Relaxed structures: TaNb9

Biaxial strain was applied to TaNb9 in the (001) plane. Positive strain is tensile. The atoms and the rest of the lattice relaxed, so that the only stress is the imposed one.

TaNb9 (P4/mmm), relaxed in PBEsol (GPAW):
{"group": "P4/mmm", "cell": {"a": 3.267, "c": 16.353}, "sites": [["Nb", "1d", 0.5, 0.5, 0.5], ["Nb", "2g", 0, 0, 0.2002], ["Nb", "2g", 0, 0, 0.4003], ["Nb", "2h", 0.5, 0.5, 0.1009], ["Nb", "2h", 0.5, 0.5, 0.3003], ["Ta", "1a", 0, 0, 0]]}

TaNb9 (P4/mmm), -1% biaxial strain in the (001) plane, relaxed in r2SCAN (VASP):
{"group": "P4/mmm", "cell": {"a": 3.267, "c": 16.709}, "sites": [["Nb", "1d", 0.5, 0.5, 0.5], ["Nb", "2g", 0, 0, 0.2002], ["Nb", "2g", 0, 0, 0.4003], ["Nb", "2h", 0.5, 0.5, 0.1009], ["Nb", "2h", 0.5, 0.5, 0.3001], ["Ta", "1a", 0, 0, 0]]}

TaNb9 (P4/mmm), -1% biaxial strain in the (001) plane, relaxed in PBEsol (GPAW):
{"group": "P4/mmm", "cell": {"a": 3.234, "c": 16.544}, "sites": [["Nb", "1d", 0.5, 0.5, 0.5], ["Nb", "2g", 0, 0, 0.2003], ["Nb", "2g", 0, 0, 0.4003], ["Nb", "2h", 0.5, 0.5, 0.1011], ["Nb", "2h", 0.5, 0.5, 0.3003], ["Ta", "1a", 0, 0, 0]]}

TaNb9 (P4/mmm), +1% biaxial strain in the (001) plane, relaxed in r2SCAN (VASP):
{"group": "P4/mmm", "cell": {"a": 3.333, "c": 16.304}, "sites": [["Nb", "1d", 0.5, 0.5, 0.5], ["Nb", "2g", 0, 0, 0.1998], ["Nb", "2g", 0, 0, 0.4001], ["Nb", "2h", 0.5, 0.5, 0.1006], ["Nb", "2h", 0.5, 0.5, 0.3001], ["Ta", "1a", 0, 0, 0]]}

TaNb9 (P4/mmm), +1% biaxial strain in the (001) plane, relaxed in PBEsol (GPAW):
{"group": "P4/mmm", "cell": {"a": 3.299, "c": 16.155}, "sites": [["Nb", "1d", 0.5, 0.5, 0.5], ["Nb", "2g", 0, 0, 0.2], ["Nb", "2g", 0, 0, 0.4001], ["Nb", "2h", 0.5, 0.5, 0.1008], ["Nb", "2h", 0.5, 0.5, 0.3003], ["Ta", "1a", 0, 0, 0]]}

TaNb9 (P4/mmm), +2% biaxial strain in the (001) plane, relaxed in r2SCAN (VASP):
{"group": "P4/mmm", "cell": {"a": 3.366, "c": 16.122}, "sites": [["Nb", "1d", 0.5, 0.5, 0.5], ["Nb", "2g", 0, 0, 0.1997], ["Nb", "2g", 0, 0, 0.4], ["Nb", "2h", 0.5, 0.5, 0.1006], ["Nb", "2h", 0.5, 0.5, 0.3001], ["Ta", "1a", 0, 0, 0]]}

TaNb9 (P4/mmm), +2% biaxial strain in the (001) plane, relaxed in PBEsol (GPAW):
{"group": "P4/mmm", "cell": {"a": 3.332, "c": 15.974}, "sites": [["Nb", "1d", 0.5, 0.5, 0.5], ["Nb", "2g", 0, 0, 0.1999], ["Nb", "2g", 0, 0, 0.4001], ["Nb", "2h", 0.5, 0.5, 0.1007], ["Nb", "2h", 0.5, 0.5, 0.3002], ["Ta", "1a", 0, 0, 0]]}

TaNb9 (P4/mmm), +2% biaxial strain in the (001) plane, other dimensions held, relaxed in r2SCAN (VASP):
{"group": "P4/mmm", "cell": {"a": 3.366, "c": 16.504}, "sites": [["Nb", "1d", 0.5, 0.5, 0.5], ["Nb", "2g", 0, 0, 0.1998], ["Nb", "2g", 0, 0, 0.4001], ["Nb", "2h", 0.5, 0.5, 0.1005], ["Nb", "2h", 0.5, 0.5, 0.3], ["Ta", "1a", 0, 0, 0]]}

TaNb9 (P4/mmm), +2% biaxial strain in the (001) plane, other dimensions held, relaxed in PBEsol (GPAW):
{"group": "P4/mmm", "cell": {"a": 3.332, "c": 16.354}, "sites": [["Nb", "1d", 0.5, 0.5, 0.5], ["Nb", "2g", 0, 0, 0.1999], ["Nb", "2g", 0, 0, 0.4001], ["Nb", "2h", 0.5, 0.5, 0.1007], ["Nb", "2h", 0.5, 0.5, 0.3002], ["Ta", "1a", 0, 0, 0]]}
